Relaxed structures: Fm-3m Co2MnGa(100) on I4/mmm Ba2ZnN2(001)

1 cell of Co2MnGa(100) on 1 of Ba2ZnN2(001), with [01-1] along [010]; the film is strained by +3.6% and +3.6% in the plane and −4.0% along its normal. The learned potential PET-MAD placed the film on the substrate, for up to three pairs of terminations. DFT then relaxed up to 6 Å on each side of the interface, with the rest of the substrate held and the rest of the film rigid, and the same atoms of each slab alone.

The interface (8 Ba, 10 Co, 5 Ga, 5 Mn, 8 N and 4 Zn atoms), relaxed in r2SCAN+rVV10:
40
Lattice="4.1458 0 0 0 4.1458 0 0 0 53.76" pbc="T T F"
Ba 0.011 4.144 7.322
N 2.083 2.071 7.709
Zn 2.076 2.073 9.515
N 2.069 2.079 11.332
Ba 4.143 4.145 11.473
Ba 2.073 2.073 13.907
N 0 0 14.088
Zn 0 0 15.913
N 0 0 17.737
Ba 2.073 2.073 17.919
Ba 0 0 20.364
N 2.073 2.073 20.546
Zn 2.073 2.073 22.37
N 2.073 2.073 24.194
Ba 0 0 24.376
N 0.126 0.003 26.939
Ba 2.041 2.074 26.861
Zn 3.959 4.138 28.74
N 3.396 4.127 30.441
Ba 1.838 2.046 31.009
Mn 2.318 4.108 34.175
Ga 0.21 2.034 34.278
Co 2.292 2.035 35.499
Co 0.236 4.107 35.508
Mn 0.224 2.033 36.94
Ga 2.303 4.108 36.93
Co 2.294 2.035 38.28
Co 0.225 4.106 38.279
Ga 0.224 2.035 39.655
Mn 2.296 4.108 39.655
Co 2.296 2.035 41.014
Co 0.224 4.108 41.014
Mn 0.224 2.035 42.373
Ga 2.296 4.108 42.373
Co 2.296 2.035 43.732
Co 0.224 4.108 43.732
Ga 0.224 2.035 45.092
Mn 2.296 4.108 45.092
Co 2.296 2.035 46.451
Co 0.224 4.108 46.451

The strained slab of Fm-3m Co2MnGa(100) alone (10 Co, 5 Ga and 5 Mn atoms), relaxed in r2SCAN+rVV10:
20
Lattice="4.1458 0 0 0 4.1458 0 0 0 25.6" pbc="T T F"
Mn 2.253 4.104 6.625
Ga 0.182 2.03 6.751
Co 2.255 2.031 7.976
Co 0.18 4.103 7.976
Mn 0.182 2.029 9.406
Ga 2.253 4.105 9.392
Co 2.255 2.032 10.745
Co 0.18 4.102 10.745
Ga 0.18 2.032 12.12
Mn 2.253 4.104 12.12
Co 2.253 2.032 13.48
Co 0.18 4.104 13.48
Mn 0.18 2.032 14.839
Ga 2.253 4.104 14.839
Co 2.253 2.032 16.198
Co 0.18 4.104 16.198
Ga 0.18 2.032 17.557
Mn 2.253 4.104 17.557
Co 2.253 2.032 18.916
Co 0.18 4.104 18.916
